Relaxed crystal structures

BaAg2CuV2O8 (P-1), relaxed in r2SCAN:
{"group": "P-1", "cell": {"a": 5.397, "b": 5.63, "c": 14.242, "alpha": 96.04, "beta": 90.89, "gamma": 117.02}, "sites": [["Ag", "2i", 0.286, 0.5919, 0.091], ["Ag", "2i", 0.3341, 0.6807, 0.5907], ["Ba", "2i", 0.055, 0.074, 0.7521], ["Cu", "1a", 0, 0, 0], ["Cu", "1b", 0, 0, 0.5], ["V", "2i", 0.3334, 0.6729, 0.3722], ["V", "2i", 0.3729, 0.745, 0.875], ["O", "2i", 0.074, 0.7499, 0.4155], ["O", "2i", 0.1867, 0.4582, 0.9245], ["O", "2i", 0.2578, 0.353, 0.3899], ["O", "2i", 0.2823, 0.994, 0.9172], ["O", "2i", 0.2673, 0.1468, 0.1076], ["O", "2i", 0.2842, 0.67, 0.7583], ["O", "2i", 0.3353, 0.0946, 0.5786], ["O", "2i", 0.3472, 0.7076, 0.2557]]}

BaV6O11 (P63/mmc), relaxed in r2SCAN:
{"group": "P6_3/mmc", "cell": {"a": 5.804, "c": 13.227}, "sites": [["Ba", "2c", "1/3", "2/3", 0.25], ["V", "6g", 0.5, 0, 0], ["V", "4e", 0, 0, 0.1472], ["V", "2d", "1/3", "2/3", 0.75], ["O", "12k", 0.1707, 0.3414, 0.0789], ["O", "6h", 0.1498, 0.2996, 0.75], ["O", "4f", "1/3", "2/3", 0.5855]]}

V2O3 (Ia-3), relaxed in r2SCAN:
{"group": "Ia-3", "cell": {"a": 9.356}, "sites": [["V", "8a", 0, 0, 0], ["V", "24d", 0.2802, 0, 0.25], ["O", "48e", 0.1431, 0.1285, 0.9026]]}

V3O5 (C2/c), relaxed in r2SCAN:
{"group": "C2/c", "cell": {"a": 10.032, "b": 4.973, "c": 7.006, "beta": 112.25}, "sites": [["V", "4a", 0, 0, 0], ["V", "8f", 0.1295, 0.4953, 0.2204], ["O", "4e", 0, 0.8055, 0.25], ["O", "8f", 0.0808, 0.3413, 0.4443], ["O", "8f", 0.1936, 0.1489, 0.1626]]}

V2O3 (Ibca), relaxed in r2SCAN:
{"group": "Ibca", "cell": {"a": 9.355, "b": 9.438, "c": 9.316}, "sites": [["V", "8a", 0, 0, 0], ["V", "8c", 0.2818, 0, 0.25], ["V", "8d", 0.25, 0.28, 0], ["V", "8e", 0, 0.25, 0.2784], ["O", "16f", 0.1413, 0.1289, 0.9024], ["O", "16f", 0.9047, 0.142, 0.1259], ["O", "16f", 0.1303, 0.9004, 0.1447]]}

VO2 (Pbcn), relaxed in r2SCAN:
{"group": "Pbcn", "cell": {"a": 4.46, "b": 5.369, "c": 4.857}, "sites": [["V", "4c", 0, 0.168, 0.25], ["O", "8d", 0.2269, 0.1289, 0.5866]]}

VO2 (Pbca), relaxed in r2SCAN:
{"group": "Pbca", "cell": {"a": 9.048, "b": 5.312, "c": 5.089}, "sites": [["V", "8c", 0.1288, 0.092, 0.853], ["O", "8c", 0.0069, 0.1389, 0.1907], ["O", "8c", 0.2266, 0.1163, 0.5306]]}

VO2 (P21/c), relaxed in r2SCAN:
{"group": "P2_1/c", "cell": {"a": 5.252, "b": 5.273, "c": 5.39, "beta": 118.03}, "sites": [["V", "4e", 0.2469, 0.1052, 0.2659], ["O", "4e", 0.0357, 0.1078, 0.8188], ["O", "4e", 0.4489, 0.1382, 0.654]]}

VO2 (P21/c), relaxed in r2SCANh:
{"group": "P2_1/c", "cell": {"a": 5.235, "b": 5.264, "c": 5.388, "beta": 118.03}, "sites": [["V", "4e", 0.2469, 0.105, 0.2666], ["O", "4e", 0.0344, 0.1049, 0.8158], ["O", "4e", 0.4487, 0.1395, 0.6529]]}

V2O3 (C2/c), relaxed in r2SCAN:
{"group": "I2/a", "cell": {"a": 7.261, "b": 4.997, "c": 5.514, "beta": 97.4}, "sites": [["V", "8f", 0.3441, 0.0035, 0.3052], ["O", "8f", 0.4049, 0.8454, 0.6501], ["O", "4e", 0.25, 0.3211, 0.5]]}

V3O5 (Cmcm), relaxed in r2SCAN:
{"group": "Cmcm", "cell": {"a": 3.722, "b": 9.755, "c": 9.719}, "sites": [["V", "4c", 0, 0.1906, 0.25], ["V", "8f", 0, 0.1359, 0.5597], ["O", "4c", 0, 0.7635, 0.25], ["O", "8f", 0, 0.0479, 0.1196], ["O", "8f", 0, 0.3087, 0.0724]]}
